Relaxed crystal structures

Ba2Cd (I4/mmm), relaxed in PBE:
{"group": "I4/mmm", "cell": {"a": 4.306, "c": 15.281}, "sites": [["Ba", "4e", 0, 0, 0.3679], ["Cd", "2a", 0, 0, 0]]}

YAu2 (I4/mmm), relaxed in PBE:
{"group": "I4/mmm", "cell": {"a": 3.751, "c": 9.072}, "sites": [["Au", "4e", 0, 0, 0.335], ["Y", "2a", 0, 0, 0]]}

ErAu2 (I4/mmm), relaxed in PBE:
{"group": "I4/mmm", "cell": {"a": 3.717, "c": 9.01}, "sites": [["Au", "4e", 0, 0, 0.3355], ["Er", "2a", 0, 0, 0]]}

BaTe2 (I4/mmm), relaxed in PBE:
{"group": "I4/mmm", "cell": {"a": 4.682, "c": 11.837}, "sites": [["Te", "4e", 0, 0, 0.3809], ["Ba", "2a", 0, 0, 0]]}

Ba2Sb (I4/mmm), relaxed in PBE:
{"group": "I4/mmm", "cell": {"a": 4.357, "c": 15.727}, "sites": [["Ba", "4e", 0, 0, 0.3856], ["Sb", "2a", 0, 0, 0]]}

Rb2Te (I4/mmm), relaxed in PBE:
{"group": "I4/mmm", "cell": {"a": 4.95, "c": 10.844}, "sites": [["Rb", "4e", 0, 0, 0.3457], ["Te", "2a", 0, 0, 0]]}

LuAu2 (I4/mmm), relaxed in PBE:
{"group": "I4/mmm", "cell": {"a": 3.684, "c": 8.983}, "sites": [["Au", "4e", 0, 0, 0.3356], ["Lu", "2a", 0, 0, 0]]}

TmAu2 (I4/mmm), relaxed in PBE:
{"group": "I4/mmm", "cell": {"a": 3.702, "c": 8.988}, "sites": [["Au", "4e", 0, 0, 0.3357], ["Tm", "2a", 0, 0, 0]]}

La2Te (I4/mmm), relaxed in PBE:
{"group": "I4/mmm", "cell": {"a": 4.135, "c": 11.865}, "sites": [["La", "4e", 0, 0, 0.3531], ["Te", "2a", 0, 0, 0]]}

YbAu2 (I4/mmm), relaxed in PBE:
{"group": "I4/mmm", "cell": {"a": 3.75, "c": 9.157}, "sites": [["Au", "4e", 0, 0, 0.3341], ["Yb", "2a", 0, 0, 0]]}
